Relaxed surfaces of GdNiO3 (Pnma)

Miller indices refer to the conventional cell with roughly a = 5.5 Å, b = 7.5 Å, c = 5.2 Å. A slab's termination, or an adsorbate's site, needn't be the most stable one. Unless it was free, the lattice is the bulk crystal's, which may come from another functional.

A (121) slab with O added as an adsorbate (12 Gd, 12 Ni and 37 O atoms, net moment 96.1 μB), relaxed in RPBE with the first 35 atoms held:
61
Lattice="7.7523 0 0 -0.4392 10.84 0 0 0 23.1323" pbc="T T F"
O 3.815 1.623 6.623
O -0.098 3.508 6.632
O 7.383 9.062 6.645
O 3.983 6.976 6.693
O 1.985 5.155 7.027
Gd 1.954 2.743 7.37
Gd 5.697 2.722 7.471
Ni 4.113 0.054 7.638
Ni 0.138 5.105 7.619
O 6.079 0.436 7.661
Ni 3.799 5.421 7.701
Gd 2.13 7.942 7.662
O 1.812 10.216 7.709
Ni -0.141 10.536 7.655
Gd 5.887 7.781 7.76
O 5.842 5.233 7.971
O 0.248 6.843 8.396
O 4.153 9.187 8.528
O 3.627 3.716 8.59
O 0.735 1.347 8.701
O 3.269 6.544 9.23
O 0.515 4.147 9.316
O 3.85 0.904 9.418
O 7.299 9.56 9.36
O 6.002 2.571 9.741
Gd 5.95 0.082 10.022
O 5.831 7.397 10.203
Ni 0.22 2.551 10.316
Ni 4.096 2.551 10.316
Ni 0 7.971 10.316
Ni 3.876 7.971 10.316
Gd 1.478 10.822 10.251
Gd 6.274 5.119 10.381
O 1.922 8.544 10.429
Gd 2.242 5.019 10.611
O 2.194 2.516 10.893
O 4.346 4.207 11.21
O 7.67 0.955 11.312
O 0.474 6.393 11.345
O 4.468 9.403 11.393
O 7.436 3.715 11.906
O 4.562 1.379 12.041
O 3.607 6.75 12.136
O -0.257 9.084 12.131
O 1.909 10.682 12.648
Gd 1.849 8.197 12.883
Ni 3.94 10.521 12.927
O 2.11 4.596 12.955
Ni 4.117 5.041 13
Ni 0.19 5.271 12.985
O 5.99 5.725 12.985
Gd 5.591 8.025 12.99
Ni -0.138 10.812 12.984
Gd 2.518 2.349 13.161
Gd 6.243 2.315 13.269
O 5.765 10.74 13.585
O 3.73 8.973 13.937
O 0.548 1.558 13.99
O 4.406 3.462 14.005
O 0.712 6.499 14.285
O -0.006 7.699 14.413

A (121) slab with O added as an adsorbate (12 Gd, 12 Ni and 37 O atoms, net moment 94.7 μB), relaxed in RPBE with the first 35 atoms held:
61
Lattice="7.7523 0 0 -0.4392 10.84 0 0 0 23.1323" pbc="T T F"
O 3.815 1.623 6.623
O -0.098 3.508 6.632
O 7.383 9.062 6.645
O 3.983 6.976 6.693
O 1.985 5.155 7.027
Gd 1.954 2.743 7.37
Gd 5.697 2.722 7.471
Ni 4.113 0.054 7.638
Ni 0.138 5.105 7.619
O 6.079 0.436 7.661
Ni 3.799 5.421 7.701
Gd 2.13 7.942 7.662
O 1.812 10.216 7.709
Ni -0.141 10.536 7.655
Gd 5.887 7.781 7.76
O 5.842 5.233 7.971
O 0.248 6.843 8.396
O 4.153 9.187 8.528
O 3.627 3.716 8.59
O 0.735 1.347 8.701
O 3.269 6.544 9.23
O 0.515 4.147 9.316
O 3.85 0.904 9.418
O 7.299 9.56 9.36
O 6.002 2.571 9.741
Gd 5.95 0.082 10.022
O 5.831 7.397 10.203
Ni 0.22 2.551 10.316
Ni 4.096 2.551 10.316
Ni 0 7.971 10.316
Ni 3.876 7.971 10.316
Gd 1.478 10.822 10.251
Gd 6.274 5.119 10.381
O 1.922 8.544 10.429
Gd 2.242 5.019 10.611
O 2.205 2.518 10.913
O 4.331 4.224 11.189
O -0.032 0.927 11.272
O 0.452 6.373 11.252
O 4.428 9.445 11.428
O 4.668 1.417 11.862
O 7.392 3.731 11.975
O 3.605 6.812 12.047
O -0.212 9.062 12.162
O 1.911 10.666 12.588
O 2.11 4.688 12.944
Ni 4.115 5.119 12.927
O 5.946 5.799 12.871
Gd 1.88 8.158 12.867
Ni -0.106 10.816 12.944
Ni 0.14 5.376 12.951
Gd 5.592 8.098 12.958
Ni 3.899 10.617 13
Gd 2.548 2.323 13.279
Gd 6.103 2.203 13.476
O 5.848 10.614 13.532
O 0.516 1.524 13.978
O 4.405 3.678 13.985
O 0.406 6.831 13.974
O 3.725 8.999 13.955
O 4.153 1.04 14.312

A (121) slab with CO added as an adsorbate (1 C, 12 Gd, 12 Ni and 37 O atoms, net moment 96.1 μB), relaxed in RPBE with the first 35 atoms held:
62
Lattice="7.7523 0 0 -0.4392 10.84 0 0 0 23.1323" pbc="T T F"
O 3.815 1.623 6.623
O -0.098 3.508 6.632
O 7.383 9.062 6.645
O 3.983 6.976 6.693
O 1.985 5.155 7.027
Gd 1.954 2.743 7.37
Gd 5.697 2.722 7.471
Ni 4.113 0.054 7.638
Ni 0.138 5.105 7.619
O 6.079 0.436 7.661
Ni 3.799 5.421 7.701
Gd 2.13 7.942 7.662
O 1.812 10.216 7.709
Ni -0.141 10.536 7.655
Gd 5.887 7.781 7.76
O 5.842 5.233 7.971
O 0.248 6.843 8.396
O 4.153 9.187 8.528
O 3.627 3.716 8.59
O 0.735 1.347 8.701
O 3.269 6.544 9.23
O 0.515 4.147 9.316
O 3.85 0.904 9.418
O 7.299 9.56 9.36
O 6.002 2.571 9.741
Gd 5.95 0.082 10.022
O 5.831 7.397 10.203
Ni 0.22 2.551 10.316
Ni 4.096 2.551 10.316
Ni 0 7.971 10.316
Ni 3.876 7.971 10.316
Gd 1.478 10.822 10.251
Gd 6.274 5.119 10.381
O 1.922 8.544 10.429
Gd 2.242 5.019 10.611
O 2.179 2.52 10.893
O 4.346 4.206 11.219
O 7.686 0.91 11.332
O 0.462 6.44 11.351
O 4.457 9.414 11.401
O 7.411 3.704 11.924
O 4.548 1.385 12.078
O 3.602 6.731 12.101
O -0.26 8.991 12.465
O 1.907 10.635 12.64
Gd 1.89 8.183 12.767
Gd 5.492 7.987 12.917
O 2.084 4.612 12.963
Ni 4.11 5.023 13.025
O 5.976 5.707 13.05
Ni 3.928 10.527 12.96
Ni 0.13 5.176 13.051
Ni -0.154 10.789 13.077
Gd 2.499 2.361 13.163
Gd 6.233 2.319 13.333
O 5.733 10.778 13.652
O 3.703 8.931 13.936
O 0.552 1.56 14.003
O 4.371 3.457 14.042
O 0.578 6.553 14.622
C 0.311 5.378 14.979
O 0.159 4.616 15.888

A (121) slab with CO added as an adsorbate (1 C, 12 Gd, 12 Ni and 37 O atoms, net moment 96.2 μB), relaxed in RPBE with the first 35 atoms held:
62
Lattice="7.7523 0 0 -0.4392 10.84 0 0 0 23.1323" pbc="T T F"
O 3.815 1.623 6.623
O -0.098 3.508 6.632
O 7.383 9.062 6.645
O 3.983 6.976 6.693
O 1.985 5.155 7.027
Gd 1.954 2.743 7.37
Gd 5.697 2.722 7.471
Ni 4.113 0.054 7.638
Ni 0.138 5.105 7.619
O 6.079 0.436 7.661
Ni 3.799 5.421 7.701
Gd 2.13 7.942 7.662
O 1.812 10.216 7.709
Ni -0.141 10.536 7.655
Gd 5.887 7.781 7.76
O 5.842 5.233 7.971
O 0.248 6.843 8.396
O 4.153 9.187 8.528
O 3.627 3.716 8.59
O 0.735 1.347 8.701
O 3.269 6.544 9.23
O 0.515 4.147 9.316
O 3.85 0.904 9.418
O 7.299 9.56 9.36
O 6.002 2.571 9.741
Gd 5.95 0.082 10.022
O 5.831 7.397 10.203
Ni 0.22 2.551 10.316
Ni 4.096 2.551 10.316
Ni 0 7.971 10.316
Ni 3.876 7.971 10.316
Gd 1.478 10.822 10.251
Gd 6.274 5.119 10.381
O 1.922 8.544 10.429
Gd 2.242 5.019 10.611
O 2.181 2.579 11.006
O 4.354 4.179 11.242
O 0.017 0.946 11.335
O 0.432 6.409 11.297
O 4.573 9.352 11.417
O 4.703 1.237 11.893
O 7.504 3.759 12.016
O 3.59 6.751 11.956
O -0.192 9.223 12.477
O 2.198 10.362 12.565
O 5.855 5.683 12.915
Gd 1.83 7.918 12.91
Ni 3.998 5.116 12.967
Ni -0.01 5.454 13.019
Gd 5.731 7.972 13.029
Ni 4.08 10.422 12.952
O 1.993 5.043 13.07
Gd 5.926 2.492 13.249
Ni 0.132 0.167 13.258
Gd 1.944 2.843 13.346
C 1.995 0.128 13.553
O 6.079 0.024 13.737
O 3.825 8.812 13.928
O 4.07 3.557 14.009
O 0.1 6.953 14.034
O 0.117 1.866 14.17
O 2.628 0.647 14.491

A (121) slab with CO added as an adsorbate (1 C, 12 Gd, 12 Ni and 37 O atoms, net moment 97.6 μB), relaxed in RPBE with the first 35 atoms held:
62
Lattice="7.7523 0 0 -0.4392 10.84 0 0 0 23.1323" pbc="T T F"
O 3.815 1.623 6.623
O -0.098 3.508 6.632
O 7.383 9.062 6.645
O 3.983 6.976 6.693
O 1.985 5.155 7.027
Gd 1.954 2.743 7.37
Gd 5.697 2.722 7.471
Ni 4.113 0.054 7.638
Ni 0.138 5.105 7.619
O 6.079 0.436 7.661
Ni 3.799 5.421 7.701
Gd 2.13 7.942 7.662
O 1.812 10.216 7.709
Ni -0.141 10.536 7.655
Gd 5.887 7.781 7.76
O 5.842 5.233 7.971
O 0.248 6.843 8.396
O 4.153 9.187 8.528
O 3.627 3.716 8.59
O 0.735 1.347 8.701
O 3.269 6.544 9.23
O 0.515 4.147 9.316
O 3.85 0.904 9.418
O 7.299 9.56 9.36
O 6.002 2.571 9.741
Gd 5.95 0.082 10.022
O 5.831 7.397 10.203
Ni 0.22 2.551 10.316
Ni 4.096 2.551 10.316
Ni 0 7.971 10.316
Ni 3.876 7.971 10.316
Gd 1.478 10.822 10.251
Gd 6.274 5.119 10.381
O 1.922 8.544 10.429
Gd 2.242 5.019 10.611
O 2.163 2.528 10.898
O 7.661 0.936 11.338
O 4.364 4.24 11.283
O 0.46 6.398 11.36
O 4.416 9.421 11.417
O 4.546 1.4 12.006
O 7.34 3.848 12.046
O 3.685 6.764 12.355
O -0.28 9.006 12.389
O 1.861 10.707 12.614
Gd 1.884 8.215 12.803
Ni 3.84 10.597 12.932
O 2.047 4.494 12.953
Ni 3.934 4.928 13.105
Ni 0.371 5.204 13.119
Ni -0.185 10.791 13.055
Gd 2.484 2.257 13.177
Gd 5.399 8.249 13.177
Gd 6.199 2.291 13.305
O 5.683 10.72 13.612
O 6.501 6.013 13.9
O 0.502 1.562 14.017
O 3.539 9.115 14.023
O 4.349 3.353 14.084
O 0.805 6.611 14.441
C 7.265 6.842 14.637
O 6.771 7.778 15.287

A (121) slab (12 Gd, 12 Ni and 36 O atoms, net moment 96.3 μB), relaxed in RPBE with the first 35 atoms held:
60
Lattice="7.7523 0 0 -0.4392 10.84 0 0 0 23.1323" pbc="T T F"
O 3.815 1.623 6.623
O -0.098 3.508 6.632
O 7.383 9.062 6.645
O 3.983 6.976 6.693
O 1.985 5.155 7.027
Gd 1.954 2.743 7.37
Gd 5.697 2.722 7.471
Ni 4.113 0.054 7.638
Ni 0.138 5.105 7.619
O 6.079 0.436 7.661
Ni 3.799 5.421 7.701
Gd 2.13 7.942 7.662
O 1.812 10.216 7.709
Ni -0.141 10.536 7.655
Gd 5.887 7.781 7.76
O 5.842 5.233 7.971
O 0.248 6.843 8.396
O 4.153 9.187 8.528
O 3.627 3.716 8.59
O 0.735 1.347 8.701
O 3.269 6.544 9.23
O 0.515 4.147 9.316
O 3.85 0.904 9.418
O 7.299 9.56 9.36
O 6.002 2.571 9.741
Gd 5.95 0.082 10.022
O 5.831 7.397 10.203
Ni 0.22 2.551 10.316
Ni 4.096 2.551 10.316
Ni 0 7.971 10.316
Ni 3.876 7.971 10.316
Gd 1.478 10.822 10.251
Gd 6.274 5.119 10.381
O 1.922 8.544 10.429
Gd 2.242 5.019 10.611
O 2.191 2.53 10.892
O 4.342 4.197 11.214
O 7.676 0.954 11.317
O 0.454 6.381 11.273
O 4.484 9.396 11.403
O 7.458 3.755 11.932
O 4.568 1.384 12.044
O 3.601 6.754 12.103
O -0.245 9.1 12.233
O 1.914 10.707 12.661
O 5.94 5.727 12.922
Gd 1.866 8.159 12.872
Ni 3.955 10.52 12.933
O 2.117 4.665 12.971
Ni 4.082 5.048 12.993
Ni 0.138 5.408 12.978
Gd 5.625 8.002 12.972
Ni -0.134 10.835 13.013
Gd 2.502 2.38 13.161
Gd 6.245 2.355 13.263
O 5.771 10.783 13.606
O 3.769 8.966 13.94
O 0.544 1.593 14
O 4.384 3.48 14.009
O 0.366 6.882 13.988

A (121) slab with C added as an adsorbate (1 C, 12 Gd, 12 Ni and 36 O atoms, net moment 93.9 μB), relaxed in RPBE with the first 35 atoms held:
61
Lattice="7.7523 0 0 -0.4392 10.84 0 0 0 23.1323" pbc="T T F"
O 3.815 1.623 6.623
O -0.098 3.508 6.632
O 7.383 9.062 6.645
O 3.983 6.976 6.693
O 1.985 5.155 7.027
Gd 1.954 2.743 7.37
Gd 5.697 2.722 7.471
Ni 4.113 0.054 7.638
Ni 0.138 5.105 7.619
O 6.079 0.436 7.661
Ni 3.799 5.421 7.701
Gd 2.13 7.942 7.662
O 1.812 10.216 7.709
Ni -0.141 10.536 7.655
Gd 5.887 7.781 7.76
O 5.842 5.233 7.971
O 0.248 6.843 8.396
O 4.153 9.187 8.528
O 3.627 3.716 8.59
O 0.735 1.347 8.701
O 3.269 6.544 9.23
O 0.515 4.147 9.316
O 3.85 0.904 9.418
O 7.299 9.56 9.36
O 6.002 2.571 9.741
Gd 5.95 0.082 10.022
O 5.831 7.397 10.203
Ni 0.22 2.551 10.316
Ni 4.096 2.551 10.316
Ni 0 7.971 10.316
Ni 3.876 7.971 10.316
Gd 1.478 10.822 10.251
Gd 6.274 5.119 10.381
O 1.922 8.544 10.429
Gd 2.242 5.019 10.611
O 2.178 2.562 10.918
O 7.687 0.924 11.336
O 4.351 4.257 11.284
O 0.392 6.375 11.424
O 4.377 9.438 11.431
O 4.59 1.429 12.045
O 7.327 3.762 11.964
O 3.768 6.783 12.373
O -0.195 9.034 12.421
O 1.935 10.736 12.644
Gd 2.017 8.303 12.806
O 2.079 4.587 13.026
Ni 0.355 5.206 13.034
Ni 3.92 10.653 13.008
Ni 3.984 4.955 13.108
Gd 5.483 8.284 13.071
Ni -0.098 10.823 13.071
Gd 2.55 2.307 13.182
Gd 6.25 2.288 13.322
O 5.766 10.729 13.655
O 0.579 1.599 14.02
O 4.42 3.413 14.095
O 3.681 9.142 14.062
C 0.17 6.514 14.342
O 6.649 6.445 14.395
O 1.012 7.258 14.865

A (121) slab with H added as an adsorbate (16 Gd, 1 H, 16 Ni and 48 O atoms, net moment 128.4 μB), relaxed in RPBE with the first 40 atoms held:
81
Lattice="7.7523 0 0 -0.4392 10.84 0 0 0 27.8339" pbc="T T F"
O 0.024 8.264 7.233
O 7.023 9.479 7.254
O 3.857 1.743 7.598
O 0.105 3.537 7.713
O 3.932 6.98 7.763
Gd 5.741 2.772 8.435
Ni 4.118 0.12 8.584
O 6.07 0.526 8.64
Gd 2.024 2.607 8.589
O 1.745 10.368 8.603
Ni -0.258 10.695 8.585
Gd 5.933 7.833 8.687
Gd 2.101 8.091 8.709
Ni 0.051 5.06 8.775
O 5.872 5.234 8.834
Ni 3.999 5.537 8.873
O 0.222 6.811 9.478
O 4.133 9.234 9.482
O 3.676 3.809 9.64
O 0.64 1.344 9.787
O 3.12 6.499 10.156
O 7.19 9.478 10.17
O 0.704 4.157 10.266
O 3.817 0.99 10.353
O 6.03 2.666 10.715
Gd 5.914 0.083 11.034
O 5.788 7.334 11.155
Ni -0.046 7.9 11.219
Ni 3.844 7.985 11.232
O 1.854 8.544 11.193
Gd 1.458 10.82 11.172
Ni 4.151 2.619 11.322
Ni 0.236 2.535 11.353
Gd 6.348 5.096 11.447
Gd 2.308 5.015 11.699
O 2.235 2.554 11.875
O 4.418 4.259 12.347
O 7.649 0.863 12.403
O 0.495 6.344 12.355
O 4.344 9.48 12.422
O 7.521 3.709 12.906
O 4.621 1.487 12.995
O 3.6 6.842 12.988
O -0.34 8.931 13.031
O 1.859 10.627 13.453
Gd 1.765 8.154 13.639
Gd 5.494 8.09 13.905
Ni 3.798 10.591 13.923
Gd 2.66 2.395 14.144
O 2.239 4.638 14.138
Ni 0.248 5.206 14.112
Ni 4.144 5.284 14.12
Ni -0.072 10.572 14.058
O 6.06 5.857 14.184
Gd 6.433 2.304 14.307
O 5.74 10.538 14.714
O 0.755 1.359 15.012
O 3.314 9.039 15.112
O 4.647 3.692 15.181
O 0.959 6.69 15.202
H 4.855 0.724 15.747
O 3.915 1.018 15.702
O -0.062 3.943 15.837
O 3.877 6.385 15.845
O 0.389 9.367 15.798
Ni 0.115 7.621 16.537
Gd 2.003 5.108 16.641
O 5.987 7.92 16.576
Ni 4.059 8.129 16.559
O 6.178 1.783 16.747
Gd 5.922 5.371 16.658
Ni 0.424 2.209 16.787
O 2.348 2.866 16.777
Ni 4.329 2.59 16.877
Gd 2.044 10.472 16.864
Gd 6.213 10.342 17.009
O 0.177 6.156 17.617
O 4.031 9.658 17.638
O 0.723 0.576 17.827
O 4.084 5.025 18.149
O 4.824 3.801 18.171

A (121) slab with H added as an adsorbate (16 Gd, 1 H, 16 Ni and 48 O atoms, net moment 126.5 μB), relaxed in RPBE with the first 40 atoms held:
81
Lattice="7.7523 0 0 -0.4392 10.84 0 0 0 27.8339" pbc="T T F"
O 0.024 8.264 7.233
O 7.023 9.479 7.254
O 3.857 1.743 7.598
O 0.105 3.537 7.713
O 3.932 6.98 7.763
Gd 5.741 2.772 8.435
Ni 4.118 0.12 8.584
O 6.07 0.526 8.64
Gd 2.024 2.607 8.589
O 1.745 10.368 8.603
Ni -0.258 10.695 8.585
Gd 5.933 7.833 8.687
Gd 2.101 8.091 8.709
Ni 0.051 5.06 8.775
O 5.872 5.234 8.834
Ni 3.999 5.537 8.873
O 0.222 6.811 9.478
O 4.133 9.234 9.482
O 3.676 3.809 9.64
O 0.64 1.344 9.787
O 3.12 6.499 10.156
O 7.19 9.478 10.17
O 0.704 4.157 10.266
O 3.817 0.99 10.353
O 6.03 2.666 10.715
Gd 5.914 0.083 11.034
O 5.788 7.334 11.155
Ni -0.046 7.9 11.219
Ni 3.844 7.985 11.232
O 1.854 8.544 11.193
Gd 1.458 10.82 11.172
Ni 4.151 2.619 11.322
Ni 0.236 2.535 11.353
Gd 6.348 5.096 11.447
Gd 2.308 5.015 11.699
O 2.235 2.554 11.875
O 4.418 4.259 12.347
O 7.649 0.863 12.403
O 0.495 6.344 12.355
O 4.344 9.48 12.422
O 4.621 1.452 12.925
O 7.51 3.702 12.917
O 3.589 6.822 12.949
O -0.316 8.917 12.978
O 1.869 10.625 13.464
Gd 1.8 8.163 13.684
Gd 5.496 8.054 13.926
Ni -0.056 10.554 14.009
Ni 3.864 10.63 13.987
Gd 2.615 2.336 14.148
O 2.186 4.613 14.11
Ni 0.261 5.173 14.129
Ni 4.108 5.253 14.073
O 6.078 5.807 14.164
Gd 6.354 2.252 14.272
O 5.819 10.592 14.603
O 0.709 1.329 15.008
O 4.576 3.624 15.028
O 3.577 8.949 15.016
O 0.942 6.64 15.217
O 3.875 0.969 15.608
O 0.526 9.308 15.569
O 3.853 6.287 15.77
O -0.091 3.966 15.856
Ni 0.01 7.67 16.434
O 5.93 8.071 16.391
Gd 5.86 5.335 16.616
O 6.079 1.955 16.709
Ni 0.255 2.238 16.733
Ni 4.194 2.63 16.692
Ni 3.751 8.019 16.659
O 2.217 2.77 16.785
Gd 2.074 5.142 16.794
Gd 1.841 10.705 16.77
Gd 5.692 10.484 16.878
O 0.023 6.27 17.588
O 0.365 0.569 17.7
O 4.29 4.15 17.688
O 3.66 9.642 17.653
O 3.192 6.954 18.101
H 2.961 7.551 18.833

A (121) slab with CH3 added as an adsorbate (1 C, 16 Gd, 3 H, 16 Ni and 48 O atoms, net moment 127.8 μB), relaxed in RPBE with the first 40 atoms held:
84
Lattice="7.7523 0 0 -0.4392 10.84 0 0 0 27.8339" pbc="T T F"
O 0.024 8.264 7.233
O 7.023 9.479 7.254
O 3.857 1.743 7.598
O 0.105 3.537 7.713
O 3.932 6.98 7.763
Gd 5.741 2.772 8.435
Ni 4.118 0.12 8.584
O 6.07 0.526 8.64
Gd 2.024 2.607 8.589
O 1.745 10.368 8.603
Ni -0.258 10.695 8.585
Gd 5.933 7.833 8.687
Gd 2.101 8.091 8.709
Ni 0.051 5.06 8.775
O 5.872 5.234 8.834
Ni 3.999 5.537 8.873
O 0.222 6.811 9.478
O 4.133 9.234 9.482
O 3.676 3.809 9.64
O 0.64 1.344 9.787
O 3.12 6.499 10.156
O 7.19 9.478 10.17
O 0.704 4.157 10.266
O 3.817 0.99 10.353
O 6.03 2.666 10.715
Gd 5.914 0.083 11.034
O 5.788 7.334 11.155
Ni -0.046 7.9 11.219
Ni 3.844 7.985 11.232
O 1.854 8.544 11.193
Gd 1.458 10.82 11.172
Ni 4.151 2.619 11.322
Ni 0.236 2.535 11.353
Gd 6.348 5.096 11.447
Gd 2.308 5.015 11.699
O 2.235 2.554 11.875
O 4.418 4.259 12.347
O 7.649 0.863 12.403
O 0.495 6.344 12.355
O 4.344 9.48 12.422
O 4.641 1.458 12.947
O 7.483 3.712 12.95
O 3.573 6.859 12.931
O -0.308 8.909 12.989
O 1.86 10.596 13.485
Gd 1.758 8.106 13.683
Gd 5.491 8.062 13.769
Ni -0.056 10.541 14.037
Ni 3.863 10.606 14.007
O 2.195 4.613 14.145
Ni 0.255 5.175 14.127
Ni 4.207 5.27 14.072
Gd 2.639 2.321 14.156
O 6.144 5.845 14.196
Gd 6.365 2.231 14.311
O 5.819 10.419 14.654
O 0.704 1.348 14.996
O 3.365 8.972 15.13
O 4.641 3.713 15.219
O 0.886 6.618 15.26
O 3.901 0.982 15.55
O 3.999 6.393 15.79
O 0.378 9.33 15.784
O -0.009 3.945 15.93
Gd 2.164 5.014 16.522
Ni 4.259 8.132 16.532
Gd 5.877 5.239 16.647
Ni 0.02 7.633 16.601
O 6.228 1.788 16.698
O 2.399 2.775 16.722
Gd 2.124 10.531 16.749
Ni 0.456 2.216 16.776
Ni 4.372 2.394 16.797
Gd 6.173 10.426 16.946
O 5.996 7.758 17.159
O 4.07 9.666 17.602
O 0.745 0.603 17.769
O 0.404 6.087 17.868
O 4.837 3.618 18.115
O 4.075 4.85 18.086
C 0.363 6.341 19.284
H 7.177 6.846 19.566
H 1.208 6.973 19.606
H 0.421 5.388 19.835

A (121) slab (16 Gd, 16 Ni and 48 O atoms, net moment 126.5 μB), relaxed in RPBE with the first 40 atoms held:
80
Lattice="7.7523 0 0 -0.4392 10.84 0 0 0 27.8339" pbc="T T F"
O 0.024 8.264 7.233
O 7.023 9.479 7.254
O 3.857 1.743 7.598
O 0.105 3.537 7.713
O 3.932 6.98 7.763
Gd 5.741 2.772 8.435
Ni 4.118 0.12 8.584
O 6.07 0.526 8.64
Gd 2.024 2.607 8.589
O 1.745 10.368 8.603
Ni -0.258 10.695 8.585
Gd 5.933 7.833 8.687
Gd 2.101 8.091 8.709
Ni 0.051 5.06 8.775
O 5.872 5.234 8.834
Ni 3.999 5.537 8.873
O 0.222 6.811 9.478
O 4.133 9.234 9.482
O 3.676 3.809 9.64
O 0.64 1.344 9.787
O 3.12 6.499 10.156
O 7.19 9.478 10.17
O 0.704 4.157 10.266
O 3.817 0.99 10.353
O 6.03 2.666 10.715
Gd 5.914 0.083 11.034
O 5.788 7.334 11.155
Ni -0.046 7.9 11.219
Ni 3.844 7.985 11.232
O 1.854 8.544 11.193
Gd 1.458 10.82 11.172
Ni 4.151 2.619 11.322
Ni 0.236 2.535 11.353
Gd 6.348 5.096 11.447
Gd 2.308 5.015 11.699
O 2.235 2.554 11.875
O 4.418 4.259 12.347
O 7.649 0.863 12.403
O 0.495 6.344 12.355
O 4.344 9.48 12.422
O 4.637 1.467 12.941
O 7.497 3.699 12.919
O 3.589 6.856 12.932
O -0.319 8.911 12.982
O 1.859 10.587 13.477
Gd 1.786 8.143 13.638
Gd 5.492 8.056 13.795
Ni -0.067 10.533 14.029
Ni 3.865 10.618 13.998
O 2.22 4.63 14.145
Ni 0.258 5.182 14.11
Ni 4.188 5.261 14.106
Gd 2.641 2.35 14.173
O 6.115 5.838 14.198
Gd 6.371 2.246 14.316
O 5.811 10.436 14.646
O 0.712 1.319 14.992
O 3.404 8.973 15.095
O 4.641 3.675 15.203
O 0.963 6.676 15.2
O 3.881 0.97 15.547
O -0.04 3.892 15.849
O 3.971 6.373 15.835
O 0.355 9.308 15.754
Ni 0.021 7.562 16.494
Ni 4.191 8.121 16.547
Gd 2.036 5.06 16.596
O 6.217 1.779 16.698
O 2.352 2.784 16.71
Gd 5.9 5.247 16.707
Gd 2.08 10.525 16.735
Ni 0.433 2.202 16.758
Ni 4.351 2.404 16.784
Gd 6.146 10.394 16.949
O 6.002 7.879 17.015
O 0.196 6.089 17.567
O 4.006 9.66 17.602
O 0.716 0.604 17.751
O 4.788 3.605 18.116
O 4.04 4.828 18.112

A (121) slab with N added as an adsorbate (12 Gd, 1 N, 12 Ni and 36 O atoms, net moment 96.3 μB), relaxed in RPBE with the first 35 atoms held:
61
Lattice="7.7523 0 0 -0.4392 10.84 0 0 0 23.1323" pbc="T T F"
O 3.815 1.623 6.623
O -0.098 3.508 6.632
O 7.383 9.062 6.645
O 3.983 6.976 6.693
O 1.985 5.155 7.027
Gd 1.954 2.743 7.37
Gd 5.697 2.722 7.471
Ni 4.113 0.054 7.638
Ni 0.138 5.105 7.619
O 6.079 0.436 7.661
Ni 3.799 5.421 7.701
Gd 2.13 7.942 7.662
O 1.812 10.216 7.709
Ni -0.141 10.536 7.655
Gd 5.887 7.781 7.76
O 5.842 5.233 7.971
O 0.248 6.843 8.396
O 4.153 9.187 8.528
O 3.627 3.716 8.59
O 0.735 1.347 8.701
O 3.269 6.544 9.23
O 0.515 4.147 9.316
O 3.85 0.904 9.418
O 7.299 9.56 9.36
O 6.002 2.571 9.741
Gd 5.95 0.082 10.022
O 5.831 7.397 10.203
Ni 0.22 2.551 10.316
Ni 4.096 2.551 10.316
Ni 0 7.971 10.316
Ni 3.876 7.971 10.316
Gd 1.478 10.822 10.251
Gd 6.274 5.119 10.381
O 1.922 8.544 10.429
Gd 2.242 5.019 10.611
O 2.125 2.569 10.904
O 4.367 4.223 11.241
O 0.453 6.423 11.314
O 7.648 0.972 11.406
O 4.472 9.402 11.418
O 4.492 1.403 12.087
O 7.28 4.067 12.147
O 3.657 6.816 12.173
O 1.864 10.587 12.598
Gd 1.914 8.187 12.831
O 2.268 4.711 12.948
Ni 7.407 5.83 12.924
Ni 3.842 10.562 12.955
Ni 4.095 5.079 13.087
Gd 6.242 2.4 13.245
Gd 2.487 2.508 13.195
Gd 5.423 8.143 13.169
Ni 0.338 0.09 13.401
O 5.726 5.82 13.621
O -0.105 7.571 13.614
O 5.724 10.609 13.599
O 0.535 1.861 14.123
O 4.383 3.469 14.058
O 3.586 9.03 14.063
N 0.303 10.057 14.92
O -0.232 10.206 15.945

A (121) slab with N added as an adsorbate (12 Gd, 1 N, 12 Ni and 36 O atoms, net moment 96.1 μB), relaxed in RPBE with the first 35 atoms held:
61
Lattice="7.7523 0 0 -0.4392 10.84 0 0 0 23.1323" pbc="T T F"
O 3.815 1.623 6.623
O -0.098 3.508 6.632
O 7.383 9.062 6.645
O 3.983 6.976 6.693
O 1.985 5.155 7.027
Gd 1.954 2.743 7.37
Gd 5.697 2.722 7.471
Ni 4.113 0.054 7.638
Ni 0.138 5.105 7.619
O 6.079 0.436 7.661
Ni 3.799 5.421 7.701
Gd 2.13 7.942 7.662
O 1.812 10.216 7.709
Ni -0.141 10.536 7.655
Gd 5.887 7.781 7.76
O 5.842 5.233 7.971
O 0.248 6.843 8.396
O 4.153 9.187 8.528
O 3.627 3.716 8.59
O 0.735 1.347 8.701
O 3.269 6.544 9.23
O 0.515 4.147 9.316
O 3.85 0.904 9.418
O 7.299 9.56 9.36
O 6.002 2.571 9.741
Gd 5.95 0.082 10.022
O 5.831 7.397 10.203
Ni 0.22 2.551 10.316
Ni 4.096 2.551 10.316
Ni 0 7.971 10.316
Ni 3.876 7.971 10.316
Gd 1.478 10.822 10.251
Gd 6.274 5.119 10.381
O 1.922 8.544 10.429
Gd 2.242 5.019 10.611
O 2.207 2.516 10.889
O 4.347 4.206 11.211
O 7.7 0.907 11.335
O 0.472 6.429 11.414
O 4.459 9.421 11.405
O 7.474 3.703 11.859
O 4.581 1.394 12.052
O 3.584 6.739 12.099
O -0.232 8.999 12.591
O 1.935 10.672 12.655
Gd 1.96 8.276 12.759
Gd 5.51 7.965 12.884
O 2.139 4.609 12.956
Ni 4.099 5.04 13.02
O 5.931 5.702 12.988
Ni 3.988 10.555 12.974
Gd 2.533 2.352 13.15
Ni 0.218 5.249 13.074
Ni -0.14 10.823 13.123
Gd 6.257 2.373 13.26
O 6.201 0.019 13.675
O 0.568 1.629 14.008
O 4.395 3.473 14.032
O 3.777 8.956 13.952
N 0.436 5.961 14.636
O 1.268 6.736 15.012
